Relaxed structures from a DFT study of interstitial H near the interface of monoclinic ZrO2(001) on amorphous SiO2

They can include metastable forms and reference structures, such as a clean host or a free molecule. Learned potentials proposed many of the starting structures, and made any amorphous part.

A periodic cell (HO178Si39Zr50, charge +1), relaxed in r2SCAN:
268
Lattice="11.5549 0 0 0.1303 11.6515 0 0 0 26.6745" pbc="T T T"
O 0.551 4.114 0.048
O 10.609 1.839 0.103
O 2.905 8.702 0.083
O 8.02 8.903 0.099
O 3.488 11.409 0.058
O 1.187 6.796 0.19
O 6.228 4.192 0.304
O 2.796 2.293 0.476
O 9.744 5.35 0.53
O 0.602 9.381 0.488
O 7.51 0.265 0.616
Zr 5.738 11.483 0.694
O 5.484 7.066 0.766
Zr 3.558 6.82 0.989
Zr 10.091 9.074 0.984
Zr 0.809 2.248 1.244
Zr 7.843 4.514 1.242
Zr 9.199 0.782 1.403
Zr 4.787 3.212 1.398
Zr 2.441 10.176 1.548
Zr 0.149 5.627 1.59
Zr 6.881 8.03 1.673
O 1.221 0.317 1.786
O 8.395 2.703 1.822
O 3.671 4.917 1.767
O 5.939 9.801 1.901
O 10.754 7.418 2.025
O 5.517 1.455 2.368
O 10.211 10.773 2.408
O 7.81 6.203 2.474
O 0.922 3.808 2.558
O 3.325 8.435 2.577
O 8.701 8.718 2.734
O 10.915 1.747 2.763
O 6.355 4.03 2.841
O 1.745 6.316 2.814
O 3.919 11.048 2.772
O 3.55 2.855 3.231
O 10.411 5.152 3.236
O 8.192 0.549 3.29
O 1.257 9.807 3.269
O 5.93 7.628 3.505
Zr 7.214 2.306 3.722
Zr 2.656 4.643 3.734
Zr 9.586 7.023 3.741
Zr 0.356 11.649 3.686
Zr 4.893 9.421 3.772
Zr 4.011 1.057 4.038
Zr 1.799 8.001 4.144
Zr 8.748 10.382 4.11
Zr 10.951 3.38 4.176
Zr 6.38 5.727 4.189
O 1.964 0.762 4.444
O 8.94 3.039 4.546
O 4.374 5.402 4.513
O 6.727 10.086 4.497
O 11.337 7.587 4.606
O 5.904 1.324 5.057
O 1.314 3.661 5.129
O 8.285 5.975 5.144
O 10.632 10.638 5.07
O 3.676 8.313 5.184
O 11.258 1.473 5.379
O 6.673 3.802 5.425
O 2.101 6.117 5.448
O 9.048 8.446 5.412
O 4.43 10.804 5.378
O 3.621 2.083 5.922
O 1.377 9.068 5.933
O 8.351 11.415 5.946
O 10.58 4.436 5.985
O 6.008 6.655 6.083
Zr 1.613 1.739 6.336
Zr 6.345 11.042 6.341
Zr 8.553 4.082 6.399
Zr 3.968 6.399 6.428
Zr 10.953 8.679 6.393
Zr 9.984 0.414 6.742
Zr 5.358 2.765 6.747
Zr 0.782 5.099 6.819
Zr 7.767 7.401 6.823
Zr 3.138 9.726 6.778
O 2.189 11.541 7.105
O 9.074 2.261 7.198
O 4.426 4.572 7.203
O 6.799 9.2 7.16
O 11.436 6.914 7.298
O 6.251 1.06 7.7
O 10.964 10.364 7.689
O 1.656 3.384 7.756
O 8.637 5.704 7.818
O 4.032 8.024 7.813
O 0.115 1.282 8.012
O 7.084 3.643 8.048
O 4.836 10.594 7.987
O 2.477 5.953 8.099
O 9.442 8.247 8.094
O 1.999 9.356 8.541
O 8.871 0.071 8.56
O 4.285 2.435 8.58
O 11.219 4.734 8.67
O 6.702 7.082 8.737
Zr 1.104 11.193 8.949
Zr 7.981 1.885 8.965
Zr 3.349 4.236 9.042
Zr 5.718 8.878 9.009
Zr 10.318 6.566 9.139
Zr 4.737 0.599 9.335
Zr 0.157 2.916 9.423
Zr 9.451 9.915 9.403
Zr 7.15 5.248 9.483
Zr 2.511 7.614 9.502
O 2.734 0.211 9.755
O 7.461 9.587 9.808
O 5.139 4.909 9.948
O 9.719 2.425 9.963
O 0.538 7.144 10.002
O 6.631 0.845 10.316
O 11.331 10.203 10.271
O 2.022 3.196 10.366
O 9.012 5.433 10.475
O 4.441 7.799 10.458
O 0.47 0.984 10.629
O 7.4 3.314 10.599
O 5.193 10.31 10.592
O 2.858 5.637 10.712
O 9.771 7.974 10.816
O 4.345 1.647 11.134
O 2.115 8.945 11.164
O 9.034 11.057 11.207
O 11.331 3.921 11.323
Zr 2.328 1.209 11.61
O 6.747 6.18 11.607
Zr 9.283 3.659 11.665
Zr 4.743 5.972 11.716
Zr 7.12 10.54 11.691
Zr 6.172 2.224 11.849
Zr 0.111 8.335 11.787
Zr 10.824 11.64 11.916
Zr 3.864 9.551 11.965
Zr 1.556 4.639 12.098
Zr 8.482 7.088 12.45
O 7.598 8.832 12.47
O 3.062 11.248 12.463
O 5.028 3.873 12.6
O 1.478 6.964 12.652
O 11.087 9.931 12.797
O 9.698 1.667 12.92
O 2.547 2.916 12.928
O 7.25 0.694 12.973
O 7.658 3.108 13.128
O 4.014 7.804 13.1
O 9.435 4.977 13.175
O 5.505 10.601 13.185
O 0.697 0.662 13.259
O 10.571 7.127 13.278
O 3.305 5.466 13.377
Si 4.006 3.095 13.612
O 4.771 1.589 13.695
Si 8.29 1.737 13.727
O 0.48 4.843 13.732
Si 2.728 6.96 13.673
Si 10.671 5.633 14.012
Si 5.053 0.051 14.316
O 1.605 9.926 14.379
O 8.166 6.99 14.459
Si 0.84 11.395 14.571
O 3.867 3.508 15.134
O 2.296 7.487 15.157
O 3.971 11.123 15.191
O 10.891 11.133 15.167
O 8.216 1.724 15.361
O 6.146 0.277 15.482
O 10.478 5.411 15.613
Si 1.613 8.88 15.632
O 9.054 9.205 15.62
O 1.543 0.407 15.836
Si 8.34 7.746 15.851
O 11.624 8.755 16.085
Si 10.435 9.875 16.094
Si 6.905 1.423 16.301
Si 2.929 11.185 16.39
O 5.997 2.775 16.536
Si 4.619 3.64 16.528
O 6.883 7.923 16.518
O 4.755 5.215 16.822
O 2.474 9.672 16.788
Si 10.368 5.917 17.135
O 9.178 7.005 17.063
O 3.548 3.035 17.613
O 0.222 6.581 17.591
O 10.262 10.439 17.588
O 3.429 0.327 17.683
O 4.651 7.772 17.726
O 7.213 0.811 17.774
Si 6.166 8.379 17.866
Si 4.248 6.221 17.996
O 6.383 9.976 17.963
Si 3.013 1.726 18.335
O 10.109 4.773 18.304
O 2.679 6.081 18.276
O 1.501 1.741 18.793
Si 1.218 6.452 18.844
Si 7.088 11.188 18.759
Si 10.113 10.72 19.151
O 5.069 5.681 19.29
O 6.712 7.758 19.277
O 10.788 0.429 19.508
O 8.511 10.843 19.465
O 1.285 7.84 19.653
O 4.033 1.876 19.75
Si 10.802 4.466 19.764
O 0.655 5.277 19.812
Si 0.338 1.512 19.931
H 4.302 2.8 19.9
O 5.948 11.514 19.891
O 11.126 2.909 20.045
O 10.804 9.531 20.01
Si 6.209 6.476 20.122
O 7.447 5.492 20.388
Si 0.702 9.033 20.544
O 1.792 10.257 20.481
Si 4.889 0.764 20.802
O 9.867 4.901 21.012
O 1.161 1.037 21.267
O 3.645 0.05 21.527
O 5.849 1.792 21.539
O 5.5 6.856 21.538
Si 8.396 5.064 21.627
Si 2.157 11.347 21.631
O 5.254 4.233 22.023
O 0.57 8.585 22.095
O 7.794 3.64 22.212
Si 6.296 3.064 22.457
Si 5.078 5.746 22.641
O 8.361 6.243 22.753
O 1.74 10.704 23.066
O 3.587 5.862 23.177
Si 0.763 9.419 23.472
O 6.083 2.487 23.948
O 6.078 5.856 23.905
O 10.889 9.912 24.006
Si 7.464 6.653 24.064
O 7.177 8.217 24.312
O 10.21 0.699 24.392
O 1.719 4.708 24.406
O 11.353 2.985 24.47
O 8.38 10.463 24.535
O 3.564 1.437 24.626
Si 3.231 5.196 24.629
O 1.365 8.481 24.635
O 10.794 5.509 24.804
Si 9.9 10.852 24.859
Si 4.828 2.444 24.964
O 4.171 3.91 24.964
Si 0.34 4.373 25.116
Si 11.2 1.605 25.258
Si 7.362 9.477 25.346
O 8.23 6.066 25.368
O 1.144 1.028 25.674
O 3.473 6.234 25.785
Si 9.783 6.249 25.828
O 6.031 10.273 25.759
Si 2.77 1.08 26.01
O 10.23 7.763 26.047
Si 1.404 8.282 26.242
O 5.27 1.852 26.414
O 10.057 10.843 26.474

A periodic cell (HO178Si39Zr50, charge +1), relaxed in r2SCAN:
268
Lattice="11.5549 0 0 0.1303 11.6515 0 0 0 26.6745" pbc="T T T"
O 10.605 1.836 0.109
O 0.553 4.107 0.057
O 2.91 8.694 0.091
O 8.027 8.9 0.109
O 3.486 11.402 0.07
O 1.189 6.791 0.203
O 6.222 4.181 0.313
O 2.801 2.284 0.494
O 9.754 5.343 0.549
O 0.608 9.375 0.496
O 7.515 0.26 0.618
Zr 5.744 11.477 0.679
O 5.491 7.059 0.772
Zr 3.563 6.813 0.991
Zr 10.095 9.072 0.989
Zr 0.808 2.242 1.248
Zr 7.839 4.513 1.244
Zr 9.201 0.78 1.405
Zr 4.78 3.202 1.397
Zr 0.152 5.622 1.598
Zr 2.442 10.169 1.553
Zr 6.882 8.031 1.676
O 1.218 0.311 1.796
O 8.392 2.702 1.828
O 3.669 4.912 1.779
O 5.933 9.799 1.906
O 10.757 7.416 2.038
O 5.516 1.453 2.377
O 10.209 10.772 2.415
O 7.811 6.202 2.48
O 0.922 3.803 2.566
O 3.323 8.431 2.586
O 8.701 8.717 2.742
O 10.914 1.745 2.769
O 6.356 4.031 2.849
O 1.744 6.312 2.829
O 3.91 11.043 2.79
O 3.548 2.851 3.24
O 8.19 0.547 3.295
O 10.413 5.151 3.25
O 1.253 9.802 3.277
O 5.929 7.626 3.511
Zr 7.209 2.303 3.723
Zr 2.656 4.639 3.739
Zr 9.585 7.021 3.745
Zr 0.354 11.645 3.688
Zr 4.89 9.419 3.776
Zr 4.01 1.053 4.043
Zr 1.796 7.998 4.148
Zr 8.745 10.381 4.111
Zr 10.949 3.377 4.179
Zr 6.379 5.726 4.191
O 1.961 0.761 4.455
O 4.372 5.401 4.524
O 6.724 10.084 4.505
O 8.937 3.037 4.553
O 11.335 7.584 4.617
O 5.901 1.321 5.066
O 1.31 3.658 5.14
O 10.627 10.635 5.075
O 8.281 5.972 5.152
O 3.672 8.31 5.192
O 11.253 1.47 5.385
O 6.669 3.8 5.434
O 9.044 8.443 5.42
O 4.428 10.801 5.388
O 2.098 6.114 5.459
O 3.617 2.082 5.933
O 1.374 9.069 5.941
O 10.577 4.433 5.995
O 8.347 11.417 5.95
O 6.005 6.657 6.09
Zr 1.609 1.74 6.338
Zr 6.342 11.044 6.345
Zr 8.55 4.081 6.401
Zr 3.966 6.398 6.432
Zr 10.949 8.679 6.396
Zr 9.98 0.414 6.74
Zr 5.354 2.765 6.751
Zr 0.777 5.1 6.823
Zr 7.763 7.4 6.826
Zr 3.135 9.726 6.78
O 2.187 11.543 7.114
O 9.069 2.261 7.207
O 4.42 4.571 7.213
O 6.798 9.202 7.172
O 11.433 6.914 7.308
O 6.246 1.062 7.708
O 10.957 10.367 7.69
O 1.653 3.387 7.77
O 8.633 5.703 7.827
O 4.027 8.026 7.819
O 0.11 1.286 8.014
O 4.832 10.596 7.996
O 7.08 3.644 8.058
O 2.473 5.955 8.108
O 9.437 8.245 8.103
O 1.992 9.357 8.548
O 8.859 0.069 8.561
O 4.281 2.436 8.594
O 11.214 4.735 8.682
O 6.693 7.079 8.744
Zr 1.098 11.196 8.947
Zr 7.976 1.884 8.969
Zr 3.342 4.236 9.046
Zr 5.71 8.877 9.011
Zr 10.313 6.565 9.145
Zr 4.73 0.6 9.342
Zr 0.153 2.916 9.427
Zr 9.439 9.916 9.399
Zr 7.149 5.247 9.484
Zr 2.499 7.617 9.503
O 2.728 0.21 9.77
O 7.453 9.571 9.825
O 9.715 2.424 9.972
O 5.135 4.917 9.951
O 0.53 7.148 10.011
O 6.622 0.844 10.322
O 11.318 10.206 10.266
O 2.019 3.195 10.385
O 9.004 5.433 10.488
O 4.428 7.799 10.465
O 0.465 0.989 10.622
O 7.396 3.314 10.611
O 5.186 10.307 10.598
O 2.846 5.636 10.72
O 9.763 7.966 10.831
O 4.338 1.646 11.154
O 2.1 8.952 11.17
O 9.014 11.063 11.199
O 11.328 3.926 11.335
Zr 2.315 1.216 11.617
O 6.74 6.191 11.621
Zr 9.279 3.658 11.675
Zr 4.736 5.986 11.703
Zr 7.112 10.531 11.697
Zr 0.1 8.341 11.795
Zr 6.169 2.221 11.853
Zr 10.806 11.646 11.895
Zr 3.846 9.566 11.968
Zr 1.55 4.641 12.106
Zr 8.479 7.087 12.457
O 7.609 8.834 12.501
O 3.054 11.262 12.475
O 5.027 3.881 12.595
O 1.468 6.967 12.66
O 11.052 9.935 12.783
O 9.687 1.675 12.91
O 7.244 0.689 12.976
O 2.545 2.922 12.963
O 4.006 7.829 13.114
O 0.663 0.646 13.24
O 7.645 3.105 13.151
O 9.435 4.972 13.19
O 5.5 10.61 13.184
O 10.557 7.13 13.306
O 3.314 5.488 13.389
Si 4.016 3.106 13.611
O 4.771 1.606 13.726
Si 8.285 1.728 13.728
O 0.483 4.85 13.745
Si 2.72 6.978 13.674
Si 10.669 5.631 14.029
Si 5.033 0.049 14.322
O 1.565 9.897 14.35
O 8.128 6.953 14.485
Si 0.793 11.365 14.546
O 3.952 3.594 15.134
O 10.843 11.089 15.145
O 2.301 7.49 15.171
O 3.927 11.12 15.15
O 8.227 1.681 15.361
O 6.12 0.262 15.499
O 10.482 5.399 15.631
Si 1.598 8.885 15.631
O 9.017 9.16 15.681
O 1.487 0.398 15.791
Si 8.325 7.691 15.882
O 11.608 8.731 16.081
Si 10.414 9.849 16.107
H 5.399 5.721 16.218
Si 6.936 1.366 16.318
Si 2.895 11.228 16.366
O 6.049 2.759 16.546
Si 4.635 3.512 16.554
O 6.841 7.79 16.562
O 4.826 5.242 16.845
O 2.451 9.702 16.769
O 9.152 6.944 17.094
Si 10.367 5.879 17.162
O 3.432 0.401 17.584
O 3.571 3.074 17.645
O 0.207 6.576 17.619
O 10.273 10.433 17.591
O 7.25 0.775 17.785
O 4.651 7.79 17.774
Si 6.202 8.369 17.917
O 6.489 9.942 17.961
Si 4.21 6.291 18.142
O 10.129 4.731 18.324
O 2.661 6.045 18.263
Si 3.103 1.726 18.456
O 1.535 1.762 18.774
Si 7.127 11.175 18.815
Si 1.196 6.439 18.874
Si 10.163 10.721 19.161
O 5.08 5.678 19.326
O 6.717 7.735 19.323
O 10.853 0.417 19.498
O 8.566 10.839 19.494
O 4.04 1.739 19.747
O 1.339 7.822 19.669
Si 10.816 4.423 19.795
O 0.654 5.266 19.839
Si 0.412 1.499 19.929
O 5.989 11.459 19.925
O 10.866 9.517 19.993
O 11.161 2.88 20.081
Si 6.238 6.452 20.184
O 7.469 5.462 20.406
O 1.863 10.229 20.504
Si 0.756 9.033 20.557
Si 4.872 0.786 20.752
O 9.878 4.872 21.034
O 1.22 1.007 21.264
O 3.717 0 21.607
O 5.897 1.729 21.555
O 5.517 6.833 21.581
Si 8.406 5.012 21.657
Si 2.24 11.334 21.651
O 5.299 4.221 22.06
O 0.59 8.574 22.102
O 7.814 3.589 22.223
Si 6.305 3.005 22.443
Si 5.095 5.709 22.682
O 8.354 6.196 22.78
O 1.76 10.693 23.079
O 3.594 5.835 23.192
Si 0.784 9.416 23.476
O 6.09 2.474 23.961
O 6.068 5.859 23.961
O 10.905 9.902 24.013
Si 7.467 6.631 24.09
O 7.206 8.202 24.32
O 10.218 0.69 24.397
O 1.719 4.698 24.417
O 11.348 2.982 24.479
O 8.393 10.454 24.542
O 3.561 1.428 24.638
Si 3.233 5.176 24.642
O 1.371 8.468 24.643
O 10.795 5.505 24.818
Si 9.914 10.842 24.862
Si 4.833 2.428 24.962
O 4.169 3.892 24.995
Si 0.339 4.366 25.125
Si 11.199 1.601 25.264
Si 7.377 9.467 25.346
O 8.231 6.052 25.401
O 1.143 1.034 25.698
O 3.471 6.219 25.797
Si 9.789 6.241 25.846
O 6.041 10.258 25.762
Si 2.773 1.075 26.02
O 10.233 7.756 26.061
Si 1.409 8.275 26.247
O 5.27 1.835 26.421
O 10.066 10.837 26.48

A periodic cell (HO178Si39Zr50, charge +1), relaxed in r2SCAN:
268
Lattice="11.5549 0 0 0.1303 11.6515 0 0 0 26.6745" pbc="T T T"
O 0.553 4.122 0.032
O 3.484 11.417 0.045
O 10.597 1.852 0.087
O 2.9 8.711 0.075
O 8.019 8.912 0.091
O 1.181 6.804 0.183
O 6.216 4.2 0.288
O 2.79 2.296 0.47
O 9.754 5.349 0.539
O 0.597 9.389 0.476
O 7.503 0.278 0.592
Zr 5.732 11.493 0.671
O 5.479 7.072 0.758
Zr 3.551 6.831 0.988
Zr 10.089 9.084 0.977
Zr 0.799 2.253 1.229
Zr 7.83 4.523 1.227
Zr 9.19 0.791 1.385
Zr 4.776 3.217 1.377
Zr 2.435 10.185 1.536
Zr 0.15 5.634 1.584
O 3.661 4.923 1.749
Zr 6.875 8.041 1.662
O 1.212 0.324 1.773
O 8.386 2.713 1.806
O 5.932 9.812 1.885
O 10.752 7.427 2.017
O 5.508 1.462 2.346
O 10.203 10.782 2.394
O 0.918 3.813 2.545
O 7.806 6.212 2.461
O 3.32 8.443 2.566
O 10.907 1.755 2.748
O 8.696 8.727 2.722
O 6.349 4.04 2.825
O 1.747 6.325 2.803
O 3.909 11.056 2.763
O 3.548 2.865 3.219
O 10.414 5.163 3.234
O 8.182 0.556 3.271
O 1.25 9.815 3.257
O 5.925 7.638 3.493
Zr 0.218 0.006 3.672
Zr 7.206 2.315 3.705
Zr 2.651 4.649 3.723
Zr 9.58 7.031 3.73
Zr 4.886 9.431 3.76
Zr 4.004 1.065 4.024
Zr 1.792 8.009 4.133
Zr 8.741 10.391 4.095
Zr 10.945 3.386 4.163
Zr 6.375 5.735 4.176
O 1.957 0.772 4.43
O 8.932 3.046 4.531
O 4.368 5.412 4.497
O 6.72 10.094 4.482
O 11.332 7.595 4.594
O 5.897 1.332 5.04
O 1.308 3.668 5.118
O 8.279 5.981 5.132
O 10.624 10.646 5.054
O 3.67 8.321 5.172
O 11.251 1.48 5.364
O 6.665 3.81 5.41
O 2.094 6.124 5.435
O 9.041 8.453 5.398
O 4.423 10.813 5.364
O 3.613 2.088 5.911
O 1.37 9.075 5.921
O 8.343 11.425 5.928
O 10.573 4.438 5.976
O 6.002 6.662 6.069
Zr 1.605 1.747 6.323
Zr 6.338 11.05 6.327
Zr 8.546 4.088 6.385
Zr 3.961 6.406 6.413
Zr 10.945 8.685 6.38
Zr 9.976 0.421 6.725
Zr 5.351 2.772 6.733
Zr 0.774 5.106 6.807
Zr 7.76 7.407 6.81
Zr 3.132 9.733 6.764
O 6.793 9.207 7.146
O 2.181 11.548 7.09
O 9.066 2.268 7.185
O 4.416 4.577 7.187
O 11.427 6.919 7.284
O 6.242 1.067 7.684
O 1.649 3.39 7.746
O 10.954 10.371 7.67
O 8.63 5.708 7.806
O 4.024 8.03 7.799
O 0.106 1.29 7.995
O 7.076 3.649 8.035
O 4.828 10.6 7.971
O 2.469 5.96 8.082
O 9.434 8.251 8.08
O 8.858 0.076 8.54
O 1.991 9.363 8.526
O 4.28 2.442 8.571
O 11.214 4.74 8.661
O 6.694 7.086 8.722
Zr 1.095 11.2 8.932
Zr 7.972 1.89 8.952
Zr 3.339 4.242 9.026
Zr 5.707 8.882 8.993
Zr 10.31 6.57 9.127
Zr 4.726 0.604 9.322
Zr 0.148 2.92 9.412
Zr 9.439 9.921 9.383
Zr 7.146 5.253 9.47
Zr 2.5 7.621 9.487
O 2.724 0.218 9.742
O 7.451 9.584 9.795
O 5.133 4.92 9.926
O 9.71 2.427 9.953
O 0.527 7.155 9.985
O 11.319 10.211 10.248
O 6.62 0.849 10.298
O 2.016 3.199 10.358
O 4.43 7.802 10.444
O 9.006 5.435 10.465
O 0.462 0.992 10.607
O 7.392 3.319 10.588
O 5.183 10.311 10.573
O 2.846 5.64 10.691
O 9.761 7.975 10.804
O 4.336 1.641 11.128
O 2.103 8.953 11.146
O 9.016 11.068 11.179
O 11.323 3.922 11.314
Zr 2.316 1.216 11.601
O 6.741 6.189 11.594
Zr 9.274 3.661 11.658
Zr 4.736 5.976 11.691
Zr 7.109 10.541 11.674
Zr 6.164 2.224 11.836
Zr 0.1 8.345 11.771
Zr 10.675 0.001 11.887
Zr 3.852 9.559 11.95
Zr 1.551 4.639 12.083
Zr 8.476 7.094 12.439
O 3.051 11.254 12.447
O 7.597 8.838 12.465
O 5.02 3.876 12.565
O 1.467 6.967 12.628
O 11.049 9.937 12.765
O 9.686 1.673 12.903
O 2.546 2.92 12.931
O 7.242 0.694 12.954
O 7.648 3.108 13.122
O 4.001 7.817 13.091
O 0.677 0.646 13.226
O 9.431 4.979 13.17
O 5.496 10.61 13.155
O 3.299 5.474 13.344
O 10.563 7.134 13.271
Si 4.012 3.11 13.6
Si 2.716 6.963 13.646
O 4.767 1.601 13.702
Si 8.279 1.733 13.715
O 0.478 4.85 13.72
Si 10.668 5.639 14.002
Si 5.035 0.046 14.3
O 1.568 9.884 14.324
O 8.157 6.989 14.459
Si 0.813 11.361 14.529
O 3.931 3.601 15.104
O 2.28 7.46 15.142
O 3.94 11.099 15.136
O 10.862 11.105 15.127
O 8.203 1.696 15.346
O 6.131 0.241 15.469
O 10.486 5.423 15.609
Si 1.59 8.861 15.597
O 9.027 9.198 15.656
O 1.51 0.367 15.786
Si 8.334 7.73 15.855
O 11.602 8.734 16.059
Si 10.424 9.869 16.088
Si 6.9 1.377 16.295
Si 2.909 11.177 16.355
O 5.992 2.726 16.534
Si 4.602 3.56 16.544
O 6.864 7.886 16.528
O 2.464 9.647 16.736
O 4.808 5.133 16.946
Si 10.369 5.908 17.135
O 9.161 6.982 17.072
O 3.489 2.965 17.545
O 3.419 0.293 17.62
O 0.223 6.58 17.599
O 10.296 10.451 17.578
O 7.231 0.773 17.761
O 4.657 7.726 17.778
Si 6.163 8.394 17.855
Si 4.195 6.205 17.956
O 6.363 9.973 17.966
O 10.117 4.766 18.307
O 2.67 6.032 18.325
Si 3.057 1.665 18.401
O 1.488 1.675 18.741
Si 7.078 11.186 18.787
Si 1.192 6.455 18.87
Si 10.123 10.716 19.145
O 6.698 7.772 19.28
O 5.046 5.716 19.407
O 8.516 10.792 19.445
O 10.772 0.425 19.532
O 3.989 1.765 19.708
O 1.319 7.843 19.656
Si 10.81 4.437 19.766
O 0.638 5.291 19.84
Si 0.37 1.487 19.908
H 4.784 4.892 19.862
O 5.978 11.502 19.931
O 11.156 2.894 20.035
O 10.828 9.516 19.985
Si 6.298 6.583 20.245
O 7.468 5.533 20.42
Si 0.726 9.049 20.542
O 1.824 10.254 20.487
Si 4.825 0.819 20.716
O 9.867 4.872 21.016
O 1.177 1.026 21.258
O 5.828 1.807 21.504
O 3.682 0.03 21.583
O 5.519 6.927 21.606
Si 2.205 11.357 21.634
Si 8.417 5.037 21.662
O 5.285 4.317 21.949
O 0.573 8.587 22.088
O 7.776 3.627 22.191
Si 6.259 3.062 22.396
Si 5.089 5.77 22.688
O 8.364 6.218 22.784
O 1.743 10.707 23.064
O 3.588 5.879 23.177
Si 0.77 9.43 23.461
O 6.033 2.553 23.909
O 6.083 5.848 23.944
O 10.891 9.914 23.998
Si 7.472 6.645 24.098
O 7.186 8.21 24.311
O 10.204 0.704 24.378
O 1.693 4.751 24.383
O 11.356 2.989 24.454
O 8.38 10.462 24.521
O 3.538 1.454 24.612
Si 3.205 5.218 24.632
O 1.361 8.481 24.625
O 10.767 5.504 24.797
Si 9.9 10.855 24.845
Si 4.799 2.462 24.941
O 4.132 3.926 24.968
Si 0.327 4.38 25.104
Si 11.192 1.61 25.244
Si 7.364 9.484 25.337
O 8.221 6.061 25.407
O 1.132 1.035 25.675
O 6.027 10.272 25.744
Si 9.785 6.25 25.842
O 3.463 6.263 25.773
Si 2.76 1.087 25.999
O 10.225 7.766 26.041
Si 1.401 8.289 26.231
O 5.26 1.863 26.384
O 10.052 10.851 26.462
